Relaxed crystal structures

YHgSn2 (P4/mmm), relaxed in r2SCAN:
{"group": "P4/mmm", "cell": {"a": 4.713, "c": 4.473}, "sites": [["Y", "1a", 0, 0, 0], ["Hg", "1c", 0.5, 0.5, 0], ["Sn", "2e", 0, 0.5, 0.5]]}

LaZnSn2 (P4/nmm), relaxed in r2SCAN:
{"group": "P4/nmm", "origin": 2, "cell": {"a": 4.474, "c": 10.389}, "sites": [["Sn", "2a", 0.75, 0.25, 0], ["Zn", "2b", 0.75, 0.25, 0.5], ["La", "2c", 0.25, 0.25, 0.2542], ["Sn", "2c", 0.25, 0.25, 0.6577]]}

LaCuSn2 (Cmcm), relaxed in r2SCAN:
{"group": "Cmcm", "cell": {"a": 4.573, "b": 18.733, "c": 4.569}, "sites": [["La", "4c", 0, 0.1065, 0.25], ["Cu", "4c", 0, 0.3219, 0.25], ["Sn", "4c", 0, 0.456, 0.25], ["Sn", "4c", 0, 0.7503, 0.25]]}

LaCuSn2 (P4/nmm), relaxed in r2SCAN:
{"group": "P4/nmm", "origin": 2, "cell": {"a": 4.455, "c": 10.249}, "sites": [["Sn", "2a", 0.75, 0.25, 0], ["Cu", "2b", 0.75, 0.25, 0.5], ["La", "2c", 0.25, 0.25, 0.2619], ["Sn", "2c", 0.25, 0.25, 0.6362]]}

BaZnSn2 (P4/nmm), relaxed in r2SCAN:
{"group": "P4/nmm", "origin": 2, "cell": {"a": 4.335, "c": 13.083}, "sites": [["Sn", "2a", 0.75, 0.25, 0], ["Zn", "2b", 0.75, 0.25, 0.5], ["Ba", "2c", 0.25, 0.25, 0.2407], ["Sn", "2c", 0.25, 0.25, 0.6279]]}

BaGaSn2 (P4/nmm), relaxed in r2SCAN:
{"group": "P4/nmm", "origin": 2, "cell": {"a": 4.463, "c": 12.659}, "sites": [["Sn", "2a", 0.75, 0.25, 0], ["Ga", "2b", 0.75, 0.25, 0.5], ["Ba", "2c", 0.25, 0.25, 0.2407], ["Sn", "2c", 0.25, 0.25, 0.6318]]}

LaZnSn2 (I4/mmm), relaxed in r2SCAN:
{"group": "I4/mmm", "cell": {"a": 4.512, "c": 20.266}, "sites": [["Sn", "4c", 0, 0.5, 0], ["Zn", "4d", 0, 0.5, 0.25], ["La", "4e", 0, 0, 0.1233], ["Sn", "4e", 0, 0, 0.3305]]}

BaGaSn2 (I4/mmm), relaxed in r2SCAN:
{"group": "I4/mmm", "cell": {"a": 4.467, "c": 25.263}, "sites": [["Sn", "4c", 0, 0.5, 0], ["Ga", "4d", 0, 0.5, 0.25], ["Ba", "4e", 0, 0, 0.1187], ["Sn", "4e", 0, 0, 0.3161]]}

SrGaSn2 (P4/nmm), relaxed in r2SCAN:
{"group": "P4/nmm", "origin": 2, "cell": {"a": 4.397, "c": 12.022}, "sites": [["Sn", "2a", 0.75, 0.25, 0], ["Ga", "2b", 0.75, 0.25, 0.5], ["Sr", "2c", 0.25, 0.25, 0.2364], ["Sn", "2c", 0.25, 0.25, 0.6435]]}

LaMnSn2 (P4/nmm), relaxed in r2SCAN:
{"group": "P4/nmm", "origin": 2, "cell": {"a": 4.461, "c": 10.74}, "sites": [["Sn", "2a", 0.75, 0.25, 0], ["Mn", "2b", 0.75, 0.25, 0.5], ["La", "2c", 0.25, 0.25, 0.246], ["Sn", "2c", 0.25, 0.25, 0.6543]]}

LuZnSn2 (P4/nmm), relaxed in r2SCAN:
{"group": "P4/nmm", "origin": 2, "cell": {"a": 4.276, "c": 9.726}, "sites": [["Sn", "2a", 0.75, 0.25, 0], ["Zn", "2b", 0.75, 0.25, 0.5], ["Lu", "2c", 0.25, 0.25, 0.2489], ["Sn", "2c", 0.25, 0.25, 0.6844]]}

LaFeSn2 (P4/nmm), relaxed in r2SCAN:
{"group": "P4/nmm", "origin": 2, "cell": {"a": 4.42, "c": 10.648}, "sites": [["Sn", "2a", 0.75, 0.25, 0], ["Fe", "2b", 0.75, 0.25, 0.5], ["La", "2c", 0.25, 0.25, 0.2548], ["Sn", "2c", 0.25, 0.25, 0.6374]]}
